Relaxed structures from a DFT study of these cases:
- a 2-atom Pd cluster on W(110)
- a single Pd adatom on W(110)
- a 3-atom Pd cluster on W(110)
- a 4-atom Pd cluster on W(110)
- a 5-atom Pd cluster on W(110)
- a 6-atom Pd cluster on W(110)

They can include metastable forms and reference structures, such as a clean host or a free molecule. Learned potentials proposed many of the starting structures, and made any amorphous part.

A slab (PdW96), relaxed in r2SCAN+rVV10 with the first 48 atoms held:
97
Lattice="10.9521 -7.7443 0 7.3014 10.3257 0 0 0 25.2" pbc="T T F"
W 7.301 -5.163 2
W 10.039 -5.163 2
W 3.651 -2.581 2
W 6.389 -2.581 2
W 9.127 -2.581 2
W 11.865 -2.581 2
W 0 0 2
W 2.738 0 2
W 5.476 0 2
W 8.214 0 2
W 10.952 0 2
W 13.69 0 2
W 1.825 2.581 2
W 4.563 2.581 2
W 7.301 2.581 2
W 10.039 2.581 2
W 12.778 2.581 2
W 15.516 2.581 2
W 3.651 5.163 2
W 6.389 5.163 2
W 9.127 5.163 2
W 11.865 5.163 2
W 5.476 7.744 2
W 8.214 7.744 2
W 9.127 -6.454 4.236
W 5.476 -3.872 4.236
W 8.214 -3.872 4.236
W 10.952 -3.872 4.236
W 1.825 -1.291 4.236
W 4.563 -1.291 4.236
W 7.301 -1.291 4.236
W 10.039 -1.291 4.236
W 12.778 -1.291 4.236
W 0.913 1.291 4.236
W 3.651 1.291 4.236
W 6.389 1.291 4.236
W 9.127 1.291 4.236
W 11.865 1.291 4.236
W 14.603 1.291 4.236
W 2.738 3.872 4.236
W 5.476 3.872 4.236
W 8.214 3.872 4.236
W 10.952 3.872 4.236
W 13.69 3.872 4.236
W 4.563 6.454 4.236
W 7.301 6.454 4.236
W 10.039 6.454 4.236
W 6.389 9.035 4.236
W 7.306 -5.162 6.477
W 10.043 -5.165 6.48
W 3.65 -2.577 6.477
W 6.389 -2.582 6.477
W 9.127 -2.586 6.477
W 11.866 -2.578 6.481
W 2.735 0.002 6.48
W 5.471 -0.001 6.477
W 8.203 -0.016 6.456
W 10.949 0.003 6.487
W 13.684 0.004 6.486
W 1.827 2.583 6.48
W 4.566 2.584 6.481
W 7.306 2.579 6.488
W 10.04 2.581 6.494
W 12.774 2.584 6.487
W 15.513 2.579 6.481
W 3.652 5.165 6.486
W 6.395 5.159 6.486
W 9.13 5.16 6.487
W 11.876 5.179 6.456
W 5.475 7.743 6.486
W 8.213 7.741 6.481
W 7.3 10.324 6.48
W 5.481 -3.866 8.631
W 8.216 -3.874 8.642
W 10.961 -3.875 8.642
W 4.561 -1.289 8.642
W 7.297 -1.297 8.631
W 10.031 -1.3 8.637
W 12.768 -1.279 8.644
W 0.913 1.291 8.645
W 3.645 1.299 8.643
W 6.383 1.279 8.637
W 14.589 1.296 8.644
W 2.74 3.874 8.641
W 5.491 3.867 8.644
W 13.696 3.884 8.637
W 16.434 3.864 8.642
W 7.311 6.442 8.644
W 4.564 6.454 8.645
W 10.049 6.463 8.637
W 6.387 9.033 8.641
W 9.117 9.038 8.643
W 9.087 1.235 8.656
W 11.853 1.299 8.686
W 8.227 3.863 8.686
W 10.991 3.928 8.657
Pd 10.05 2.574 10.601

A slab (PdW96), relaxed in RPBE with the first 48 atoms held:
97
Lattice="11.0765 -7.8323 0 7.3843 10.443 0 0 0 25.4863" pbc="T T F"
W 7.384 -5.222 2.023
W 10.153 -5.222 2.023
W 3.692 -2.61 2.023
W 6.462 -2.61 2.023
W 9.231 -2.61 2.023
W 12 -2.61 2.023
W 0 0 2.023
W 2.769 0 2.023
W 5.538 0 2.023
W 8.307 0 2.023
W 11.076 0 2.023
W 13.846 0 2.023
W 1.846 2.61 2.023
W 4.615 2.61 2.023
W 7.384 2.61 2.023
W 10.153 2.61 2.023
W 12.923 2.61 2.023
W 15.692 2.61 2.023
W 3.693 5.222 2.023
W 6.462 5.222 2.023
W 9.231 5.222 2.023
W 12 5.222 2.023
W 5.538 7.832 2.023
W 8.307 7.832 2.023
W 9.231 -6.527 4.284
W 5.538 -3.916 4.284
W 8.307 -3.916 4.284
W 11.076 -3.916 4.284
W 1.846 -1.306 4.284
W 4.615 -1.306 4.284
W 7.384 -1.306 4.284
W 10.153 -1.306 4.284
W 12.923 -1.306 4.284
W 0.923 1.306 4.284
W 3.692 1.306 4.284
W 6.462 1.306 4.284
W 9.231 1.306 4.284
W 12 1.306 4.284
W 14.769 1.306 4.284
W 2.769 3.916 4.284
W 5.538 3.916 4.284
W 8.307 3.916 4.284
W 11.076 3.916 4.284
W 13.846 3.916 4.284
W 4.615 6.527 4.284
W 7.384 6.527 4.284
W 10.153 6.527 4.284
W 6.462 9.138 4.284
W 7.389 -5.221 6.549
W 3.691 -2.606 6.55
W 6.461 -2.611 6.549
W 9.231 -2.616 6.55
W 5.534 -0.001 6.55
W 8.296 -0.016 6.527
W 12.011 5.238 6.527
W 10.157 -5.224 6.552
W 12.001 -2.607 6.554
W 2.766 0.002 6.552
W 11.072 0.004 6.561
W 13.839 0.005 6.558
W 1.848 2.613 6.552
W 4.618 2.613 6.554
W 7.389 2.608 6.561
W 10.153 2.611 6.57
W 12.918 2.614 6.561
W 15.689 2.609 6.554
W 3.694 5.224 6.558
W 6.468 5.216 6.558
W 9.235 5.218 6.561
W 5.537 7.83 6.558
W 8.306 7.829 6.554
W 7.383 10.441 6.552
W 5.543 -3.91 8.721
W 8.309 -3.917 8.733
W 11.086 -3.919 8.733
W 4.613 -1.304 8.733
W 7.38 -1.312 8.721
W 10.144 -1.315 8.728
W 12.913 -1.294 8.735
W 0.923 1.305 8.736
W 3.686 1.313 8.733
W 6.455 1.293 8.728
W 14.755 1.311 8.735
W 2.771 3.919 8.732
W 5.552 3.911 8.735
W 13.852 3.929 8.728
W 16.621 3.908 8.733
W 4.615 6.527 8.735
W 7.394 6.516 8.735
W 10.163 6.537 8.728
W 6.46 9.135 8.732
W 9.221 9.141 8.733
W 9.191 1.251 8.753
W 11.989 1.313 8.78
W 8.318 3.909 8.78
W 11.115 3.971 8.753
Pd 10.161 2.606 10.748

A slab (PdW96), relaxed in PBEsol with the first 48 atoms held:
97
Lattice="10.9275 -7.7269 0 7.285 10.3025 0 0 0 25.1433" pbc="T T F"
W 7.285 -5.151 1.995
W 10.017 -5.151 1.995
W 3.643 -2.575 1.995
W 6.375 -2.575 1.995
W 9.106 -2.575 1.995
W 11.838 -2.575 1.995
W 0 0 1.995
W 2.732 0 1.995
W 5.464 0 1.995
W 8.195 0 1.995
W 10.927 0 1.995
W 13.659 0 1.995
W 1.821 2.575 1.995
W 4.553 2.575 1.995
W 7.285 2.575 1.995
W 10.017 2.575 1.995
W 12.749 2.575 1.995
W 15.481 2.575 1.995
W 3.643 5.151 1.995
W 6.375 5.151 1.995
W 9.106 5.151 1.995
W 11.838 5.151 1.995
W 5.464 7.727 1.995
W 8.195 7.727 1.995
W 9.106 -6.439 4.227
W 5.464 -3.863 4.227
W 8.195 -3.863 4.227
W 10.927 -3.863 4.227
W 1.821 -1.288 4.227
W 4.553 -1.288 4.227
W 7.285 -1.288 4.227
W 10.017 -1.288 4.227
W 12.749 -1.288 4.227
W 0.911 1.288 4.227
W 3.643 1.288 4.227
W 6.375 1.288 4.227
W 9.106 1.288 4.227
W 11.838 1.288 4.227
W 14.57 1.288 4.227
W 2.732 3.863 4.227
W 5.464 3.863 4.227
W 8.195 3.863 4.227
W 10.927 3.863 4.227
W 13.659 3.863 4.227
W 4.553 6.439 4.227
W 7.285 6.44 4.227
W 10.017 6.44 4.227
W 6.375 9.015 4.227
W 8.184 -0.016 6.434
W 11.85 5.168 6.434
W 7.29 -5.15 6.458
W 10.02 -5.154 6.46
W 3.642 -2.571 6.458
W 6.374 -2.576 6.457
W 9.107 -2.581 6.458
W 11.839 -2.572 6.462
W 2.728 0.002 6.46
W 5.459 -0.001 6.458
W 10.924 0.002 6.468
W 13.652 0.005 6.466
W 1.823 2.578 6.46
W 4.556 2.578 6.462
W 7.289 2.573 6.468
W 10.017 2.576 6.478
W 12.745 2.579 6.468
W 15.478 2.573 6.462
W 6.381 5.146 6.466
W 9.11 5.149 6.468
W 3.644 5.154 6.465
W 5.462 7.725 6.465
W 8.194 7.723 6.462
W 7.284 10.301 6.46
W 5.469 -3.857 8.603
W 8.198 -3.865 8.615
W 10.937 -3.867 8.615
W 4.55 -1.286 8.615
W 7.28 -1.295 8.603
W 10.008 -1.299 8.611
W 12.739 -1.276 8.617
W 9.063 1.228 8.628
W 0.911 1.288 8.618
W 3.636 1.295 8.615
W 6.367 1.276 8.611
W 14.556 1.293 8.618
W 2.734 3.866 8.614
W 5.478 3.858 8.617
W 10.97 3.924 8.628
W 13.667 3.876 8.611
W 16.397 3.856 8.615
W 4.553 6.439 8.617
W 7.294 6.427 8.617
W 10.026 6.45 8.611
W 6.372 9.012 8.614
W 9.097 9.018 8.615
W 11.825 1.297 8.662
W 8.21 3.854 8.662
Pd 10.024 2.571 10.555

A slab (Pd2W96), relaxed in r2SCAN+rVV10 with the first 48 atoms held:
98
Lattice="10.9521 -7.7443 0 7.3014 10.3257 0 0 0 25.2" pbc="T T F"
W 7.301 -5.163 2
W 10.039 -5.163 2
W 3.651 -2.581 2
W 6.389 -2.581 2
W 9.127 -2.581 2
W 11.865 -2.581 2
W 0 0 2
W 2.738 0 2
W 5.476 0 2
W 8.214 0 2
W 10.952 0 2
W 13.69 0 2
W 1.825 2.581 2
W 4.563 2.581 2
W 7.301 2.581 2
W 10.039 2.581 2
W 12.778 2.581 2
W 15.516 2.581 2
W 3.651 5.163 2
W 6.389 5.163 2
W 9.127 5.163 2
W 11.865 5.163 2
W 5.476 7.744 2
W 8.214 7.744 2
W 9.127 -6.454 4.236
W 5.476 -3.872 4.236
W 8.214 -3.872 4.236
W 10.952 -3.872 4.236
W 1.825 -1.291 4.236
W 4.563 -1.291 4.236
W 7.301 -1.291 4.236
W 10.039 -1.291 4.236
W 12.778 -1.291 4.236
W 0.913 1.291 4.236
W 3.651 1.291 4.236
W 6.389 1.291 4.236
W 9.127 1.291 4.236
W 11.865 1.291 4.236
W 14.603 1.291 4.236
W 2.738 3.872 4.236
W 5.476 3.872 4.236
W 8.214 3.872 4.236
W 10.952 3.872 4.236
W 13.69 3.872 4.236
W 4.563 6.454 4.236
W 7.301 6.454 4.236
W 10.039 6.454 4.236
W 6.389 9.035 4.236
W 10.041 -5.165 6.478
W 6.374 -2.596 6.454
W 9.113 -2.593 6.463
W 11.855 -2.575 6.492
W 14.595 -2.579 6.489
W 0.004 -0.001 6.478
W 2.742 0.004 6.48
W 5.483 0 6.488
W 8.218 -0.001 6.502
W 10.947 0.001 6.502
W 13.683 0 6.489
W 1.828 2.586 6.485
W 4.571 2.579 6.489
W 7.311 2.576 6.49
W 10.053 2.593 6.464
W 12.793 2.596 6.454
W 15.524 2.58 6.476
W 6.386 5.159 6.484
W 9.125 5.165 6.478
W 11.863 5.167 6.472
W 14.604 5.158 6.472
W 5.472 7.741 6.48
W 8.21 7.745 6.478
W 10.943 7.746 6.476
W 9.139 -6.458 8.643
W 8.201 -3.888 8.624
W 10.936 -3.874 8.638
W 13.681 -3.861 8.646
W 1.82 -1.283 8.645
W 4.55 -1.296 8.639
W 15.502 -1.289 8.643
W 0.923 1.29 8.642
W 3.664 1.29 8.643
W 14.617 1.296 8.639
W 5.486 3.861 8.646
W 8.23 3.874 8.637
W 10.966 3.887 8.624
W 13.7 3.877 8.63
W 12.768 6.449 8.629
W 7.291 6.454 8.642
W 10.027 6.458 8.643
W 6.395 9.028 8.645
W 7.252 -1.358 8.651
W 9.978 -1.345 8.696
W 12.753 -1.279 8.689
W 6.414 1.281 8.691
W 9.187 1.344 8.698
W 11.916 1.356 8.651
Pd 8.114 0.008 10.621
Pd 10.985 0.031 10.617

A slab (Pd2W96), relaxed in RPBE with the first 48 atoms held:
98
Lattice="11.0765 -7.8323 0 7.3843 10.443 0 0 0 25.4863" pbc="T T F"
W 7.384 -5.222 2.023
W 10.153 -5.222 2.023
W 3.692 -2.61 2.023
W 6.462 -2.61 2.023
W 9.231 -2.61 2.023
W 12 -2.61 2.023
W 0 0 2.023
W 2.769 0 2.023
W 5.538 0 2.023
W 8.307 0 2.023
W 11.076 0 2.023
W 13.846 0 2.023
W 1.846 2.61 2.023
W 4.615 2.61 2.023
W 7.384 2.61 2.023
W 10.153 2.61 2.023
W 12.923 2.61 2.023
W 15.692 2.61 2.023
W 3.693 5.222 2.023
W 6.462 5.222 2.023
W 9.231 5.222 2.023
W 12 5.222 2.023
W 5.538 7.832 2.023
W 8.307 7.832 2.023
W 9.231 -6.527 4.284
W 5.538 -3.916 4.284
W 8.307 -3.916 4.284
W 11.076 -3.916 4.284
W 1.846 -1.306 4.284
W 4.615 -1.306 4.284
W 7.384 -1.306 4.284
W 10.153 -1.306 4.284
W 12.923 -1.306 4.284
W 0.923 1.306 4.284
W 3.692 1.306 4.284
W 6.462 1.306 4.284
W 9.231 1.306 4.284
W 12 1.306 4.284
W 14.769 1.306 4.284
W 2.769 3.916 4.284
W 5.538 3.916 4.284
W 8.307 3.916 4.284
W 11.076 3.916 4.284
W 13.846 3.916 4.284
W 4.615 6.527 4.284
W 7.384 6.527 4.284
W 10.153 6.527 4.284
W 6.462 9.138 4.284
W 6.447 -2.626 6.526
W 9.216 -2.621 6.536
W 10.168 2.621 6.536
W 12.937 2.626 6.526
W 15.7 2.61 6.549
W 11.998 5.226 6.545
W 14.77 5.217 6.545
W 11.068 7.834 6.549
W 10.154 -5.223 6.55
W 11.989 -2.604 6.564
W 14.761 -2.608 6.561
W 0.004 0 6.551
W 2.773 0.004 6.552
W 5.545 -0.001 6.561
W 8.312 -0.001 6.578
W 11.072 0.001 6.578
W 13.838 0.001 6.561
W 1.849 2.615 6.557
W 4.623 2.608 6.561
W 7.395 2.604 6.564
W 6.459 5.217 6.557
W 9.229 5.223 6.55
W 5.534 7.828 6.552
W 8.303 7.833 6.551
W 9.242 -6.53 8.733
W 8.294 -3.93 8.717
W 11.059 -3.917 8.729
W 13.837 -3.905 8.736
W 7.34 -1.37 8.75
W 1.84 -1.298 8.736
W 4.602 -1.312 8.729
W 15.678 -1.302 8.734
W 0.933 1.304 8.732
W 3.706 1.303 8.734
W 14.782 1.312 8.73
W 12.045 1.37 8.749
W 5.548 3.905 8.736
W 8.325 3.917 8.729
W 11.09 3.93 8.717
W 13.854 3.921 8.721
W 7.375 6.528 8.732
W 10.142 6.531 8.733
W 12.914 6.522 8.72
W 6.467 9.13 8.736
W 10.096 -1.358 8.791
W 12.906 -1.299 8.782
W 6.478 1.3 8.784
W 9.288 1.357 8.793
Pd 8.166 0.045 10.764
Pd 11.198 -0.033 10.763

A slab (Pd2W96), relaxed in PBEsol with the first 48 atoms held:
98
Lattice="10.9275 -7.7269 0 7.285 10.3025 0 0 0 25.1433" pbc="T T F"
W 7.285 -5.151 1.995
W 10.017 -5.151 1.995
W 3.643 -2.575 1.995
W 6.375 -2.575 1.995
W 9.106 -2.575 1.995
W 11.838 -2.575 1.995
W 0 0 1.995
W 2.732 0 1.995
W 5.464 0 1.995
W 8.195 0 1.995
W 10.927 0 1.995
W 13.659 0 1.995
W 1.821 2.575 1.995
W 4.553 2.575 1.995
W 7.285 2.575 1.995
W 10.017 2.575 1.995
W 12.749 2.575 1.995
W 15.481 2.575 1.995
W 3.643 5.151 1.995
W 6.375 5.151 1.995
W 9.106 5.151 1.995
W 11.838 5.151 1.995
W 5.464 7.727 1.995
W 8.195 7.727 1.995
W 9.106 -6.439 4.227
W 5.464 -3.863 4.227
W 8.195 -3.863 4.227
W 10.927 -3.863 4.227
W 1.821 -1.288 4.227
W 4.553 -1.288 4.227
W 7.285 -1.288 4.227
W 10.017 -1.288 4.227
W 12.749 -1.288 4.227
W 0.911 1.288 4.227
W 3.643 1.288 4.227
W 6.375 1.288 4.227
W 9.106 1.288 4.227
W 11.838 1.288 4.227
W 14.57 1.288 4.227
W 2.732 3.863 4.227
W 5.464 3.863 4.227
W 8.195 3.863 4.227
W 10.927 3.863 4.227
W 13.659 3.863 4.227
W 4.553 6.439 4.227
W 7.285 6.44 4.227
W 10.017 6.44 4.227
W 6.375 9.015 4.227
W 6.359 -2.591 6.433
W 9.092 -2.588 6.442
W 10.031 2.588 6.442
W 12.764 2.591 6.433
W 10.019 -5.153 6.459
W 11.828 -2.57 6.473
W 14.562 -2.573 6.47
W 0.005 0 6.459
W 2.737 0.004 6.461
W 5.47 -0.001 6.469
W 8.199 -0.002 6.486
W 10.924 0.002 6.486
W 13.653 0.001 6.47
W 1.824 2.581 6.465
W 4.561 2.573 6.47
W 7.295 2.57 6.472
W 15.49 2.574 6.457
W 6.372 5.146 6.465
W 14.571 5.146 6.453
W 9.104 5.153 6.459
W 11.837 5.156 6.453
W 5.459 7.723 6.461
W 8.191 7.727 6.459
W 10.918 7.728 6.457
W 9.119 -6.443 8.616
W 8.181 -3.882 8.6
W 10.911 -3.865 8.614
W 13.651 -3.851 8.62
W 7.23 -1.361 8.625
W 1.816 -1.28 8.617
W 4.538 -1.294 8.615
W 15.467 -1.286 8.617
W 0.921 1.287 8.614
W 3.656 1.287 8.617
W 14.586 1.295 8.614
W 11.896 1.36 8.625
W 5.473 3.851 8.62
W 8.212 3.865 8.614
W 10.942 3.881 8.6
W 13.671 3.869 8.603
W 7.275 6.44 8.615
W 10.004 6.444 8.615
W 12.737 6.433 8.603
W 6.38 9.007 8.617
W 9.95 -1.348 8.667
W 12.722 -1.274 8.666
W 6.4 1.277 8.666
W 9.174 1.345 8.669
Pd 8.108 0.006 10.574
Pd 10.962 0.025 10.571

A slab (Pd3W96), relaxed in r2SCAN+rVV10 with the first 48 atoms held:
99
Lattice="10.9521 -7.7443 0 7.3014 10.3257 0 0 0 25.2" pbc="T T F"
W 7.301 -5.163 2
W 10.039 -5.163 2
W 3.651 -2.581 2
W 6.389 -2.581 2
W 9.127 -2.581 2
W 11.865 -2.581 2
W 0 0 2
W 2.738 0 2
W 5.476 0 2
W 8.214 0 2
W 10.952 0 2
W 13.69 0 2
W 1.825 2.581 2
W 4.563 2.581 2
W 7.301 2.581 2
W 10.039 2.581 2
W 12.778 2.581 2
W 15.516 2.581 2
W 3.651 5.163 2
W 6.389 5.163 2
W 9.127 5.163 2
W 11.865 5.163 2
W 5.476 7.744 2
W 8.214 7.744 2
W 9.127 -6.454 4.236
W 5.476 -3.872 4.236
W 8.214 -3.872 4.236
W 10.952 -3.872 4.236
W 1.825 -1.291 4.236
W 4.563 -1.291 4.236
W 7.301 -1.291 4.236
W 10.039 -1.291 4.236
W 12.778 -1.291 4.236
W 0.913 1.291 4.236
W 3.651 1.291 4.236
W 6.389 1.291 4.236
W 9.127 1.291 4.236
W 11.865 1.291 4.236
W 14.603 1.291 4.236
W 2.738 3.872 4.236
W 5.476 3.872 4.236
W 8.214 3.872 4.236
W 10.952 3.872 4.236
W 13.69 3.872 4.236
W 4.563 6.454 4.236
W 7.301 6.454 4.236
W 10.039 6.454 4.236
W 6.389 9.035 4.236
W 7.309 -5.161 6.479
W 10.047 -5.161 6.486
W 3.652 -2.584 6.473
W 6.391 -2.582 6.481
W 9.135 -2.58 6.488
W 11.876 -2.586 6.495
W 2.721 -0.011 6.461
W 5.457 -0.008 6.468
W 8.203 0.005 6.495
W 10.944 -0.001 6.488
W 13.687 0.001 6.481
W 16.426 0.002 6.473
W 1.833 2.582 6.503
W 4.563 2.581 6.511
W 7.293 2.581 6.504
W 10.031 2.58 6.486
W 12.77 2.58 6.479
W 15.506 2.582 6.475
W 18.235 2.57 6.454
W 3.67 5.17 6.469
W 6.405 5.174 6.461
W 9.145 5.174 6.454
W 11.874 5.163 6.475
W 8.214 7.744 6.469
W 5.489 -3.874 8.642
W 8.237 -3.875 8.641
W 4.541 -1.301 8.629
W 7.283 -1.291 8.641
W 10.04 -1.29 8.647
W 12.796 -1.29 8.641
W 11.842 1.294 8.641
W 14.59 1.293 8.642
W 17.321 1.289 8.631
W 8.277 3.937 8.65
W 10.966 3.877 8.643
W 13.69 3.872 8.646
W 16.416 3.868 8.643
W 4.585 6.464 8.629
W 7.32 6.469 8.625
W 10.059 6.455 8.631
W 9.108 9.019 8.625
W 11.803 -6.518 8.65
W 10.974 -3.878 8.688
W 3.581 1.221 8.694
W 6.308 1.235 8.703
W 9.104 1.299 8.688
W 2.819 3.927 8.704
W 5.546 3.942 8.695
Pd 12.689 -5.161 10.61
Pd 7.359 2.597 10.608
Pd 4.547 2.592 10.654

A slab (Pd3W96), relaxed in r2SCAN+rVV10 with the first 48 atoms held:
99
Lattice="10.9521 -7.7443 0 7.3014 10.3257 0 0 0 25.2" pbc="T T F"
W 7.301 -5.163 2
W 10.039 -5.163 2
W 3.651 -2.581 2
W 6.389 -2.581 2
W 9.127 -2.581 2
W 11.865 -2.581 2
W 0 0 2
W 2.738 0 2
W 5.476 0 2
W 8.214 0 2
W 10.952 0 2
W 13.69 0 2
W 1.825 2.581 2
W 4.563 2.581 2
W 7.301 2.581 2
W 10.039 2.581 2
W 12.778 2.581 2
W 15.516 2.581 2
W 3.651 5.163 2
W 6.389 5.163 2
W 9.127 5.163 2
W 11.865 5.163 2
W 5.476 7.744 2
W 8.214 7.744 2
W 9.127 -6.454 4.236
W 5.476 -3.872 4.236
W 8.214 -3.872 4.236
W 10.952 -3.872 4.236
W 1.825 -1.291 4.236
W 4.563 -1.291 4.236
W 7.301 -1.291 4.236
W 10.039 -1.291 4.236
W 12.778 -1.291 4.236
W 0.913 1.291 4.236
W 3.651 1.291 4.236
W 6.389 1.291 4.236
W 9.127 1.291 4.236
W 11.865 1.291 4.236
W 14.603 1.291 4.236
W 2.738 3.872 4.236
W 5.476 3.872 4.236
W 8.214 3.872 4.236
W 10.952 3.872 4.236
W 13.69 3.872 4.236
W 4.563 6.454 4.236
W 7.301 6.454 4.236
W 10.039 6.454 4.236
W 6.389 9.035 4.236
W 7.298 -5.157 6.487
W 10.036 -5.158 6.487
W 6.384 -2.576 6.505
W 9.118 -2.575 6.49
W 11.862 -2.585 6.484
W 0.003 0.004 6.484
W 2.747 -0.007 6.491
W 5.48 -0.005 6.505
W 8.22 0.018 6.464
W 10.955 -0.002 6.478
W 13.692 -0.005 6.478
W 16.426 0.005 6.478
W 1.829 2.577 6.487
W 4.566 2.576 6.487
W 7.31 2.6 6.458
W 10.045 2.583 6.476
W 12.782 2.574 6.478
W 15.519 2.587 6.479
W 11.857 5.144 6.458
W 3.648 5.158 6.479
W 6.384 5.171 6.478
W 9.121 5.162 6.475
W 8.211 7.746 6.478
W 10.946 7.726 6.464
W 9.123 -6.444 8.641
W 10.94 -3.868 8.645
W 10.037 -1.276 8.635
W 12.783 -1.3 8.641
W 15.506 -1.286 8.643
W 0.926 1.287 8.645
W 9.143 1.311 8.624
W 11.874 1.28 8.643
W 14.613 1.286 8.643
W 17.335 1.3 8.641
W 2.742 3.862 8.641
W 5.476 3.894 8.638
W 8.216 3.887 8.633
W 10.951 3.858 8.632
W 13.69 3.852 8.638
W 10.024 6.432 8.623
W 7.292 6.464 8.643
W 9.128 9.021 8.635
W 8.199 -3.86 8.681
W 4.528 -1.366 8.707
W 7.337 -1.216 8.703
W 3.667 1.279 8.684
W 6.436 1.372 8.654
W 12.734 6.376 8.658
Pd 6.403 -2.621 10.591
Pd 5.442 0.057 10.589
Pd 5.777 -1.335 12.699

A slab (Pd3W96), relaxed in RPBE with the first 48 atoms held:
99
Lattice="11.0765 -7.8323 0 7.3843 10.443 0 0 0 25.4863" pbc="T T F"
W 7.384 -5.222 2.023
W 10.153 -5.222 2.023
W 3.692 -2.61 2.023
W 6.462 -2.61 2.023
W 9.231 -2.61 2.023
W 12 -2.61 2.023
W 0 0 2.023
W 2.769 0 2.023
W 5.538 0 2.023
W 8.307 0 2.023
W 11.076 0 2.023
W 13.846 0 2.023
W 1.846 2.61 2.023
W 4.615 2.61 2.023
W 7.384 2.61 2.023
W 10.153 2.61 2.023
W 12.923 2.61 2.023
W 15.692 2.61 2.023
W 3.693 5.222 2.023
W 6.462 5.222 2.023
W 9.231 5.222 2.023
W 12 5.222 2.023
W 5.538 7.832 2.023
W 8.307 7.832 2.023
W 9.231 -6.527 4.284
W 5.538 -3.916 4.284
W 8.307 -3.916 4.284
W 11.076 -3.916 4.284
W 1.846 -1.306 4.284
W 4.615 -1.306 4.284
W 7.384 -1.306 4.284
W 10.153 -1.306 4.284
W 12.923 -1.306 4.284
W 0.923 1.306 4.284
W 3.692 1.306 4.284
W 6.462 1.306 4.284
W 9.231 1.306 4.284
W 12 1.306 4.284
W 14.769 1.306 4.284
W 2.769 3.916 4.284
W 5.538 3.916 4.284
W 8.307 3.916 4.284
W 11.076 3.916 4.284
W 13.846 3.916 4.284
W 4.615 6.527 4.284
W 7.384 6.527 4.284
W 10.153 6.527 4.284
W 6.462 9.138 4.284
W 3.694 -2.612 6.545
W 2.751 -0.011 6.533
W 5.517 -0.006 6.542
W 16.613 0.002 6.545
W 15.682 2.611 6.547
W 18.442 2.598 6.524
W 3.713 5.228 6.542
W 6.479 5.232 6.534
W 9.249 5.234 6.524
W 12.01 5.222 6.547
W 8.307 7.832 6.541
W 7.392 -5.219 6.551
W 10.162 -5.22 6.559
W 6.464 -2.611 6.553
W 9.239 -2.61 6.561
W 12.013 -2.616 6.569
W 8.294 0.006 6.569
W 11.067 -0.001 6.561
W 13.843 0 6.553
W 1.854 2.611 6.58
W 4.615 2.611 6.59
W 7.376 2.611 6.58
W 10.145 2.609 6.559
W 12.915 2.609 6.551
W 11.936 -6.593 8.744
W 5.551 -3.918 8.733
W 8.329 -3.92 8.733
W 4.593 -1.316 8.718
W 7.365 -1.306 8.731
W 10.154 -1.305 8.737
W 12.942 -1.305 8.731
W 11.978 1.309 8.733
W 14.757 1.307 8.733
W 17.519 1.304 8.721
W 11.092 3.922 8.733
W 13.846 3.916 8.736
W 16.6 3.911 8.732
W 8.372 3.982 8.744
W 4.638 6.537 8.718
W 7.404 6.543 8.714
W 10.173 6.528 8.721
W 9.212 9.121 8.714
W 11.096 -3.921 8.781
W 3.621 1.236 8.791
W 6.381 1.253 8.803
W 9.211 1.312 8.781
W 2.849 3.968 8.805
W 5.611 3.985 8.792
Pd 7.486 2.607 10.749
Pd 12.798 -5.207 10.75
Pd 4.6 2.619 10.79

A slab (Pd3W96), relaxed in PBEsol with the first 48 atoms held:
99
Lattice="10.9275 -7.7269 0 7.285 10.3025 0 0 0 25.1433" pbc="T T F"
W 7.285 -5.151 1.995
W 10.017 -5.151 1.995
W 3.643 -2.575 1.995
W 6.375 -2.575 1.995
W 9.106 -2.575 1.995
W 11.838 -2.575 1.995
W 0 0 1.995
W 2.732 0 1.995
W 5.464 0 1.995
W 8.195 0 1.995
W 10.927 0 1.995
W 13.659 0 1.995
W 1.821 2.575 1.995
W 4.553 2.575 1.995
W 7.285 2.575 1.995
W 10.017 2.575 1.995
W 12.749 2.575 1.995
W 15.481 2.575 1.995
W 3.643 5.151 1.995
W 6.375 5.151 1.995
W 9.106 5.151 1.995
W 11.838 5.151 1.995
W 5.464 7.727 1.995
W 8.195 7.727 1.995
W 9.106 -6.439 4.227
W 5.464 -3.863 4.227
W 8.195 -3.863 4.227
W 10.927 -3.863 4.227
W 1.821 -1.288 4.227
W 4.553 -1.288 4.227
W 7.285 -1.288 4.227
W 10.017 -1.288 4.227
W 12.749 -1.288 4.227
W 0.911 1.288 4.227
W 3.643 1.288 4.227
W 6.375 1.288 4.227
W 9.106 1.288 4.227
W 11.838 1.288 4.227
W 14.57 1.288 4.227
W 2.732 3.863 4.227
W 5.464 3.863 4.227
W 8.195 3.863 4.227
W 10.927 3.863 4.227
W 13.659 3.863 4.227
W 4.553 6.439 4.227
W 7.285 6.44 4.227
W 10.017 6.44 4.227
W 6.375 9.015 4.227
W 2.714 -0.012 6.441
W 5.443 -0.008 6.448
W 18.194 2.563 6.432
W 3.663 5.159 6.448
W 6.392 5.163 6.441
W 9.125 5.164 6.432
W 7.293 -5.149 6.459
W 10.024 -5.15 6.467
W 3.644 -2.578 6.454
W 6.378 -2.576 6.462
W 9.115 -2.575 6.47
W 11.851 -2.58 6.476
W 8.183 0.005 6.477
W 10.918 -0.001 6.47
W 13.656 0 6.462
W 16.389 0.002 6.454
W 1.828 2.576 6.488
W 4.553 2.576 6.496
W 7.278 2.575 6.488
W 10.009 2.574 6.467
W 12.741 2.574 6.459
W 15.47 2.576 6.456
W 11.848 5.152 6.455
W 8.195 7.727 6.45
W 11.77 -6.509 8.623
W 5.477 -3.866 8.616
W 8.218 -3.867 8.615
W 4.531 -1.3 8.602
W 7.267 -1.289 8.616
W 10.017 -1.287 8.62
W 12.767 -1.287 8.616
W 11.815 1.291 8.615
W 14.557 1.29 8.616
W 17.282 1.286 8.603
W 8.266 3.933 8.623
W 10.944 3.869 8.617
W 13.66 3.863 8.617
W 16.375 3.859 8.617
W 10.037 6.441 8.603
W 4.575 6.451 8.602
W 7.305 6.457 8.599
W 9.087 8.997 8.6
W 10.952 -3.871 8.664
W 3.565 1.215 8.668
W 6.288 1.23 8.678
W 9.081 1.298 8.665
W 2.818 3.921 8.679
W 5.542 3.935 8.669
Pd 12.67 -5.155 10.566
Pd 4.539 2.584 10.61
Pd 7.337 2.595 10.564
